Relaxed structures: R-3m Bi3Se4(0001) on P63/mmc MoTe2(0001)

9 cells of Bi3Se4(0001) on 13 of MoTe2(0001), with [2-1-10] along [7-5-20]; the film is strained by −1.5% and −1.5% in the plane and +2.5% along its normal. The learned potential PET-MAD placed the film on the substrate, for up to three pairs of terminations. DFT then relaxed up to 6 Å on each side of the interface, with the rest of the substrate held and the rest of the film rigid, and the same atoms of each slab alone.

The interface (27 Bi, 52 Mo, 36 Se and 104 Te atoms), relaxed in r2SCAN+rVV10:
219
Lattice="-3.5458 12.2831 0 -8.8645 -9.2123 0 0 0 51.84" pbc="T T F"
Te -8.87 -5.118 6.659
Te -5.324 -5.118 6.659
Te -10.642 -2.047 6.659
Te -7.097 -2.047 6.659
Te -3.551 -2.047 6.659
Te -8.87 1.024 6.659
Te -5.324 1.024 6.659
Te -1.778 1.024 6.659
Te -10.642 4.094 6.659
Te -7.097 4.094 6.659
Te -3.551 4.094 6.659
Te -5.324 7.165 6.659
Te -3.551 10.236 6.659
Mo -8.871 -7.164 8.449
Mo -7.099 -4.094 8.449
Mo -8.871 -1.023 8.449
Mo -5.326 -1.023 8.449
Mo -1.78 -1.023 8.449
Mo -10.644 2.048 8.449
Mo -7.099 2.048 8.449
Mo -3.553 2.048 8.449
Mo -8.872 5.119 8.449
Mo -5.326 5.119 8.449
Mo -1.78 5.119 8.449
Mo -7.099 8.19 8.449
Mo -3.553 8.19 8.449
Te -8.87 -5.118 10.243
Te -5.325 -5.118 10.243
Te -10.643 -2.047 10.243
Te -7.098 -2.047 10.243
Te -3.552 -2.047 10.243
Te -8.87 1.024 10.243
Te -5.325 1.023 10.243
Te -1.779 1.024 10.243
Te -10.643 4.094 10.243
Te -7.098 4.094 10.243
Te -3.552 4.094 10.243
Te -5.325 7.165 10.243
Te -3.552 10.236 10.243
Te -8.865 -7.165 13.721
Te -7.092 -4.094 13.721
Te -8.865 -1.024 13.721
Te -5.319 -1.024 13.721
Te -1.773 -1.024 13.721
Te -10.638 2.047 13.721
Te -7.092 2.047 13.721
Te -3.546 2.047 13.721
Te -8.865 5.118 13.721
Te -5.319 5.118 13.721
Te -1.773 5.118 13.721
Te -7.092 8.189 13.721
Te -3.546 8.189 13.721
Mo -8.865 -5.118 15.516
Mo -5.319 -5.118 15.516
Mo -10.637 -2.047 15.516
Mo -7.092 -2.047 15.516
Mo -3.546 -2.047 15.516
Mo -8.865 1.024 15.516
Mo -5.319 1.024 15.516
Mo -1.773 1.024 15.516
Mo -10.637 4.094 15.516
Mo -7.092 4.094 15.516
Mo -3.546 4.094 15.516
Mo -5.319 7.165 15.516
Mo -3.546 10.236 15.516
Te -8.865 -7.165 17.311
Te -7.092 -4.094 17.311
Te -8.865 -1.024 17.311
Te -5.319 -1.024 17.311
Te -1.773 -1.024 17.311
Te -10.638 2.047 17.311
Te -7.092 2.047 17.311
Te -3.546 2.047 17.311
Te -8.865 5.118 17.311
Te -5.319 5.118 17.311
Te -1.773 5.118 17.311
Te -7.092 8.189 17.311
Te -3.546 8.189 17.311
Te -8.865 -5.118 20.84
Te -5.319 -5.118 20.84
Te -10.637 -2.047 20.84
Te -7.092 -2.047 20.84
Te -3.546 -2.047 20.84
Te -8.865 1.024 20.84
Te -5.319 1.024 20.84
Te -1.773 1.024 20.84
Te -10.637 4.094 20.84
Te -7.092 4.094 20.84
Te -3.546 4.094 20.84
Te -5.319 7.165 20.84
Te -3.546 10.236 20.84
Mo -8.865 -7.165 22.636
Mo -7.092 -4.094 22.636
Mo -8.865 -1.024 22.636
Mo -5.319 -1.024 22.636
Mo -1.773 -1.024 22.636
Mo -10.638 2.047 22.636
Mo -7.092 2.047 22.636
Mo -3.546 2.047 22.636
Mo -8.865 5.118 22.636
Mo -5.319 5.118 22.636
Mo -1.773 5.118 22.636
Mo -7.092 8.189 22.636
Mo -3.546 8.189 22.636
Te -8.865 -5.118 24.431
Te -5.319 -5.118 24.431
Te -10.637 -2.047 24.431
Te -7.092 -2.047 24.431
Te -3.546 -2.047 24.431
Te -8.865 1.024 24.431
Te -5.319 1.024 24.431
Te -1.773 1.024 24.431
Te -10.637 4.094 24.431
Te -7.092 4.094 24.431
Te -3.546 4.094 24.431
Te -5.319 7.165 24.431
Te -3.546 10.236 24.431
Te -8.854 -7.188 27.907
Te -7.072 -4.098 27.884
Te -8.867 -1.018 27.874
Te -5.303 -1.013 27.903
Te -1.774 -1.028 27.922
Te -10.648 2.044 27.91
Te -3.535 2.033 27.914
Te -7.088 2.051 27.912
Te -8.857 5.11 27.92
Te -5.321 5.105 27.914
Te -1.77 5.096 27.878
Te -7.087 8.191 27.916
Te -3.564 8.183 27.896
Mo -8.846 -5.125 29.671
Mo -5.312 -5.117 29.702
Mo -10.64 -2.062 29.658
Mo -7.092 -2.039 29.667
Mo -3.548 -2.045 29.715
Mo -8.872 1.019 29.688
Mo -5.317 1.028 29.708
Mo -1.761 1.017 29.716
Mo -10.63 4.086 29.713
Mo -7.09 4.088 29.718
Mo -3.535 4.081 29.695
Mo -5.322 7.151 29.706
Mo -3.551 10.22 29.708
Te -8.882 -1.04 31.444
Te -1.744 5.111 31.45
Te -8.845 -7.151 31.493
Te -7.091 -4.07 31.459
Te -5.341 -1.018 31.488
Te -1.77 -1.033 31.515
Te -10.643 2.027 31.498
Te -7.109 2.034 31.5
Te -3.534 2.045 31.504
Te -8.861 5.125 31.509
Te -5.3 5.099 31.502
Te -7.09 8.188 31.505
Te -3.533 8.153 31.477
Se -1.281 1.183 34.948
Se -7.167 -5.014 34.99
Se -4.171 -1.91 34.955
Se -8.287 -0.846 35.009
Se -5.381 2.221 34.959
Se -9.498 3.244 34.961
Se -2.491 5.31 34.999
Se -6.583 6.312 34.959
Se -3.602 9.435 34.962
Bi -9.537 -5.63 36.372
Bi -6.543 -2.565 36.383
Bi -10.701 -1.5 36.377
Bi -3.607 0.519 36.367
Bi -7.721 1.558 36.394
Bi -11.88 2.582 36.372
Bi -4.813 4.63 36.396
Bi -8.927 5.622 36.395
Bi -5.97 8.716 36.377
Se -8.931 -3.24 38.348
Se -7.76 -7.317 38.371
Se -4.773 -4.264 38.371
Se -1.833 -1.191 38.359
Se -5.98 -0.188 38.363
Se -10.12 0.866 38.362
Se -3.03 2.888 38.366
Se -7.161 3.921 38.396
Se -4.184 6.994 38.367
Bi -7.155 -4.943 40.009
Bi -4.2 -1.872 40.009
Bi -8.337 -0.849 40.009
Bi -1.245 1.198 40.009
Bi -5.382 2.222 40.009
Bi -9.519 3.246 40.009
Bi -2.427 5.293 40.009
Bi -6.564 6.316 40.009
Bi -3.609 9.387 40.009
Se -9.521 -5.625 41.684
Se -6.566 -2.554 41.684
Se -10.703 -1.531 41.684
Se -3.611 0.517 41.684
Se -7.748 1.54 41.684
Se -11.885 2.564 41.684
Se -4.793 4.611 41.684
Se -8.93 5.635 41.684
Se -5.975 8.705 41.684
Bi -7.751 -7.327 43.707
Bi -4.796 -4.256 43.707
Bi -8.933 -3.233 43.707
Bi -1.841 -1.186 43.707
Bi -5.978 -0.162 43.707
Bi -10.115 0.861 43.707
Bi -3.023 2.909 43.707
Bi -7.16 3.932 43.707
Bi -4.205 7.003 43.707
Se -7.161 -4.943 45.149
Se -4.206 -1.872 45.149
Se -8.343 -0.848 45.149
Se -1.251 1.199 45.149
Se -5.388 2.223 45.149
Se -9.525 3.246 45.149
Se -2.433 5.293 45.149
Se -6.57 6.317 45.149
Se -3.615 9.388 45.149

The strained slab of R-3m Bi3Se4(0001) alone (27 Bi and 36 Se atoms), relaxed in r2SCAN+rVV10:
63
Lattice="-3.5458 12.2831 0 -8.8645 -9.2123 0 0 0 24" pbc="T T F"
Se -7.158 -4.958 6.939
Se -4.203 -1.887 6.939
Se -8.34 -0.863 6.939
Se -1.249 1.184 6.939
Se -5.386 2.208 6.939
Se -9.522 3.231 6.939
Se -2.43 5.278 6.939
Se -6.568 6.302 6.939
Se -3.613 9.373 6.939
Bi -9.518 -5.627 8.348
Bi -6.564 -2.556 8.348
Bi -10.701 -1.532 8.348
Bi -3.609 0.515 8.348
Bi -7.746 1.538 8.348
Bi -11.882 2.562 8.348
Bi -4.791 4.61 8.348
Bi -8.928 5.633 8.348
Bi -5.973 8.704 8.348
Se -7.749 -7.342 10.348
Se -4.794 -4.271 10.348
Se -8.93 -3.248 10.347
Se -1.839 -1.201 10.347
Se -5.975 -0.177 10.348
Se -10.112 0.847 10.347
Se -3.021 2.894 10.348
Se -7.157 3.917 10.348
Se -4.203 6.988 10.348
Bi -7.155 -4.952 12
Bi -4.201 -1.881 12
Bi -8.337 -0.857 12
Bi -1.246 1.19 12
Bi -5.382 2.213 12
Bi -9.519 3.237 12
Bi -2.428 5.284 12
Bi -6.564 6.308 12
Bi -3.61 9.379 12
Se -9.521 -5.634 13.675
Se -6.566 -2.563 13.675
Se -10.703 -1.539 13.675
Se -3.611 0.508 13.675
Se -7.748 1.532 13.675
Se -11.885 2.555 13.675
Se -4.793 4.602 13.675
Se -8.93 5.626 13.675
Se -5.975 8.697 13.675
Bi -7.751 -7.336 15.697
Bi -4.796 -4.265 15.697
Bi -8.933 -3.242 15.697
Bi -1.841 -1.194 15.697
Bi -5.978 -0.171 15.697
Bi -10.115 0.853 15.697
Bi -3.023 2.9 15.697
Bi -7.16 3.924 15.697
Bi -4.205 6.994 15.697
Se -7.161 -4.951 17.139
Se -4.207 -1.881 17.139
Se -8.343 -0.857 17.139
Se -1.252 1.19 17.139
Se -5.388 2.214 17.139
Se -9.525 3.237 17.139
Se -2.434 5.284 17.139
Se -6.571 6.308 17.139
Se -3.616 9.379 17.139
